Relaxed surfaces of Rb2Cd2HgTe4 (I222)

Miller indices refer to the conventional cell with roughly a = 6.8 Å, b = 12.6 Å, c = 15.3 Å. A slab's termination, or an adsorbate's site, needn't be the most stable one. Unless it was free, the lattice is the bulk crystal's, which may come from another functional.

A (011) slab (8 Cd, 4 Hg, 8 Rb and 16 Te atoms), relaxed in r2SCAN+rVV10 with the first 22 atoms held:
36
Lattice="6.6763 0 0 3.3381 9.9541 0 0 0 35.3424" pbc="T T F"
Cd 3.338 5.921 12.506
Te 5.155 8.021 12.714
Te 4.839 3.35 12.839
Hg 6.676 5.39 13.146
Rb 8.495 9.643 13.975
Te 8.514 6.066 15.094
Cd 3.338 3.665 15.224
Te 1.838 1.263 15.354
Rb 5.157 7.641 16.473
Hg 6.676 1.94 17.302
Te 4.839 3.979 17.608
Te 8.493 9.263 17.734
Cd 3.338 1.408 17.942
Rb 8.196 5.624 18.902
Te 1.521 2 19.968
Cd 3.338 9.558 20.116
Te 4.859 7.162 20.264
Rb 4.858 3.538 21.329
Cd 6.676 7.754 22.29
Te 8.493 9.853 22.498
Te 8.177 5.182 22.623
Hg 3.338 7.222 22.93
Te 5.03 7.366 7.872
Rb 4.845 3.986 9.121
Cd 2.929 7.981 9.417
Cd 6.446 7.954 10.152
Te 4.906 0.227 10.307
Te 8.201 5.442 10.43
Rb 1.535 1.663 11.556
Rb 1.823 1.485 23.617
Te 5.225 7.84 24.872
Te 5.112 2.965 25.04
Cd 6.73 5.344 25.138
Rb 8.609 9.131 26.108
Hg 3.421 4.548 26.313
Te 8.141 5.801 27.512

A (010) slab (8 Cd, 4 Hg, 8 Rb and 16 Te atoms), relaxed in r2SCAN+rVV10 with the first 16 atoms held:
36
Lattice="6.6763 0 0 0 15.3182 0 0 0 27.9077" pbc="T T F"
Te 5.155 1.749 12.419
Rb 1.818 3.802 12.354
Te 5.176 5.894 12.409
Te 1.501 9.424 12.409
Rb 4.858 11.516 12.354
Te 1.521 13.57 12.419
Hg 3.338 7.659 13.476
Cd 3.338 0 13.6
Cd 0 7.659 14.308
Hg 0 0 14.432
Te 1.838 1.765 15.499
Te 1.817 5.911 15.489
Te 4.859 9.408 15.489
Te 4.839 13.553 15.499
Rb 5.157 3.857 15.554
Rb 1.52 11.461 15.554
Rb 4.915 3.674 9.142
Rb 1.761 11.644 9.142
Te 1.642 1.804 9.244
Te 1.535 5.763 9.202
Hg 3.338 7.659 9.216
Te 5.141 9.555 9.202
Te 5.034 13.514 9.244
Cd 3.338 0 10.38
Cd 0 0 10.59
Cd 0 7.659 10.652
Cd 3.338 0 17.256
Cd 3.338 7.659 17.318
Cd 0 7.659 17.527
Hg 0 0 18.692
Te 4.873 1.896 18.706
Te 4.98 5.855 18.664
Te 1.696 9.463 18.664
Te 1.803 13.422 18.706
Rb 1.577 3.985 18.765
Rb 5.099 11.333 18.765

A (011) slab (16 Cd, 8 Hg, 16 Rb and 32 Te atoms), relaxed in r2SCAN+rVV10 with the first 42 atoms held:
72
Lattice="10.4989 0 0 -4.2455 12.6597 0 0 0 35.4679" pbc="T T F"
Te 7.281 4.358 12.694
Te 5.158 10.688 12.694
Cd 4.526 5.039 12.842
Cd 2.403 11.369 12.842
Te 2.738 2.835 12.99
Te 0.616 9.165 12.99
Rb 9.8 1.684 14.056
Rb 7.678 8.014 14.056
Cd 3.877 1.3 15.016
Cd 1.754 7.63 15.016
Te 6.445 0.245 15.224
Te 4.322 6.575 15.224
Te -0.207 5.39 15.349
Te -2.329 11.719 15.349
Hg 2.312 4.296 15.656
Hg 0.189 10.626 15.656
Rb 6.922 3.924 16.485
Rb 4.799 10.254 16.485
Te 3.537 2.769 17.604
Te 1.415 9.099 17.604
Cd 1.737 0.583 17.734
Cd -0.385 6.912 17.734
Te 9.482 1.242 17.864
Te 7.359 7.572 17.864
Rb 6.085 0.123 18.983
Rb 3.963 6.453 18.983
Hg -0.96 3.199 19.812
Hg -3.083 9.529 19.812
Te 0.39 5.59 20.118
Te -1.733 11.92 20.118
Te 6.561 3.805 20.244
Te 4.438 10.135 20.244
Cd 7.974 6.195 20.452
Cd 5.851 12.525 20.452
Rb 3.017 2.93 21.412
Rb 0.894 9.26 21.412
Te -0.419 1.776 22.478
Te -2.542 8.106 22.478
Cd 7.325 2.456 22.626
Cd 5.202 8.786 22.626
Te 5.537 0.253 22.774
Te 3.414 6.582 22.774
Te 6.697 3.864 7.801
Te 4.69 10.132 8.106
Hg 7.073 6.105 9.14
Rb 3.448 3.145 9.177
Rb 1.454 9.278 9.411
Hg 5.193 12.356 9.387
Cd 7.64 2.681 10.107
Te -0.129 2.004 10.378
Te -2.321 8.145 10.425
Te 5.781 0.332 10.582
Te 3.647 6.467 10.59
Cd 5.279 8.807 10.553
Rb 0.183 5.615 11.605
Rb -2.052 11.786 11.566
Cd 5.758 2.018 12.771
Cd 6.04 5.635 22.706
Rb 0.022 5.481 23.896
Rb -2.067 11.878 23.874
Te 7.041 4.272 24.892
Te 5.05 10.466 24.869
Cd 2.33 11.35 24.909
Te 0.403 9.065 25.017
Te 2.4 2.83 25.131
Cd 4.155 5.021 25.383
Rb 9.293 1.352 26.056
Hg 4.497 1.534 26.162
Rb 7.277 7.962 26.275
Hg 2.57 8.151 26.261
Te 6.246 0.033 27.395
Te 4.213 6.608 27.635

A (001) slab (8 Cd, 4 Hg, 8 Rb and 16 Te atoms), relaxed in r2SCAN+rVV10:
36
Lattice="6.6763 0 0 0 12.7156 0 0 0 31.1631" pbc="T T F"
Rb 5.118 1.652 8.67
Rb 1.558 11.063 8.67
Te 1.821 1.702 9.962
Te 5.217 4.854 10.032
Te 1.459 7.862 10.032
Te 4.855 11.013 9.962
Cd 3.338 0 11.727
Cd 0.027 2.95 11.747
Hg 3.306 3.906 11.693
Hg 3.37 8.81 11.693
Cd 6.649 9.765 11.747
Cd 0 6.358 11.908
Te 4.866 1.674 13.413
Te 1.81 11.041 13.413
Te 1.531 4.7 13.618
Te 5.145 8.015 13.618
Rb 1.518 1.545 15.485
Rb 5.158 11.171 15.485
Rb 4.857 4.813 15.678
Rb 1.82 7.903 15.678
Te 4.869 1.657 17.545
Te 1.807 11.058 17.545
Te 1.528 4.683 17.75
Te 5.149 8.032 17.75
Cd 3.338 0 19.255
Cd 3.365 3.407 19.416
Cd 0 6.358 19.436
Cd 3.311 9.308 19.416
Hg 6.644 2.452 19.47
Hg 0.032 10.264 19.47
Te 1.879 1.504 21.131
Te 4.797 11.211 21.131
Te 5.159 4.655 21.201
Te 1.517 8.06 21.201
Rb 1.78 4.706 22.493
Rb 4.897 8.01 22.493

A (031) slab (12 Cd, 6 Hg, 12 Rb and 24 Te atoms), relaxed in r2SCAN+rVV10 with the first 30 atoms held:
54
Lattice="6.6763 0 0 3.3381 23.8406 0 0 0 31.4386" pbc="T T F"
Cd 3.338 3.991 12.596
Te 4.839 10.107 12.593
Te 8.177 21.715 12.599
Rb 4.858 23.746 13.104
Hg 3.338 19.729 13.157
Te 8.514 13.509 13.535
Te 4.859 1.867 13.714
Cd 6.676 19.507 13.958
Rb 5.157 15.511 14.145
Te 1.817 5.237 14.647
Cd 3.338 11.372 14.638
Te 8.493 17.507 14.63
Rb 5.157 7.234 15.131
Cd 6.676 3.237 15.318
Te 4.859 20.878 15.563
Te 1.838 9.235 15.742
Hg 3.338 3.016 16.12
Rb 8.196 22.839 16.173
Te 1.501 1.03 16.678
Te 4.839 12.638 16.684
Cd 3.338 18.754 16.681
Hg 6.676 10.652 17.242
Rb 8.196 14.669 17.189
Te 5.176 4.432 17.62
Te 4.859 16.63 17.799
Cd 3.338 10.43 18.043
Rb 1.818 6.434 18.23
Cd 6.676 2.295 18.723
Te 5.155 8.43 18.715
Te 8.493 20.001 18.732
Te 8.103 19.017 8.445
Hg 3.377 20.668 9.02
Te 5.052 22.619 9.584
Rb 5.11 0.828 10.011
Cd 6.701 20.473 10.373
Te 1.75 2.647 10.681
Rb 8.605 16.612 11.054
Te 4.936 6.128 11.646
Te 5.21 18.296 11.709
Rb 1.546 7.939 12.023
Cd 6.662 4.098 12.127
Hg 6.659 11.802 13.112
Cd 6.663 18.61 17.319
Rb 5.166 21.971 19.266
Te 5.144 0.086 19.695
Te 8.206 11.818 19.668
Hg 3.358 1.94 20.196
Rb 4.845 13.627 20.289
Te 1.498 3.708 20.698
Cd 6.451 9.664 20.982
Rb 4.844 5.897 21.489
Te 1.561 7.612 21.737
Cd 2.946 9.935 21.714
Te 5.049 11.158 22.821

A (123) slab (16 Cd, 8 Hg, 16 Rb and 32 Te atoms), relaxed in r2SCAN+rVV10 with the first 34 atoms held:
72
Lattice="10.4989 0 0 -3.4547 18.112 0 0 0 28.315" pbc="T T F"
Cd 5.973 1.598 11.56
Cd 5.324 5.918 11.75
Te 6.082 15.718 11.977
Te 8.728 2.09 12.052
Te 7.892 6.919 12.145
Te 7.107 11.407 12.197
Rb 1.665 0.544 12.325
Rb 0.748 5.077 12.351
Rb -0.008 9.83 12.515
Rb -0.844 14.379 12.467
Te 4.185 3.532 12.625
Te 3.363 7.984 12.679
Te 2.553 12.832 12.804
Te 1.755 17.288 12.836
Hg 5.881 9.069 13.012
Cd 5.307 13.317 13.269
Hg 4.733 17.565 13.526
Cd 8.745 2.604 14.789
Cd 8.096 6.924 14.979
Cd 7.446 11.245 15.169
Te 1.161 2.933 15.397
Te 0.352 7.417 15.471
Te -0.484 12.245 15.564
Te -1.269 16.734 15.617
Rb 3.788 5.871 15.745
Rb 2.871 10.403 15.77
Rb 4.734 1.593 15.886
Rb 2.115 15.157 15.935
Te 6.308 8.859 16.045
Te 5.486 13.31 16.099
Te 8.13 0.047 16.224
Te 7.332 4.503 16.255
Hg -2.495 14.396 16.432
Cd 0.385 0.532 16.689
Te 3.964 10.316 8.409
Cd 1.142 9.924 8.542
Te 3.265 14.783 8.645
Te 5.77 1.56 8.706
Cd 0.56 14.407 8.701
Cd 3.238 0.504 8.799
Te 5.179 6.101 8.8
Rb 6.608 13.402 8.983
Rb 5.579 17.934 9.035
Te 1.324 2.565 9.118
Te -1.456 16.205 9.11
Hg 3.705 3.847 9.169
Rb 8.418 4.415 9.207
Te 0.492 7.353 9.195
Rb 7.542 9.009 9.248
Te -0.586 11.922 9.157
Cd 3.207 7.832 9.823
Hg 3.209 12.117 10.269
Cd 3.186 15.445 11.349
Hg -0.24 4.63 17.044
Cd 0.057 7.93 18.159
Cd -0.351 12.376 18.415
Cd -0.943 16.542 18.697
Te 3.363 8.207 18.974
Rb 6.857 6.901 19.115
Rb 5.889 11.244 19.054
Te 2.399 12.93 19.083
Rb 5.013 15.778 19.087
Te 1.626 17.55 19.076
Rb 7.747 2.264 19.232
Te 4.445 4.02 19.218
Hg 3.26 1.577 19.409
Te -2.24 14.185 19.417
Te 0.658 0.603 19.519
Cd 2.362 5.69 19.64
Hg 1.784 10.345 19.615
Te -0.359 5.409 19.701
Te -1.066 9.874 19.761
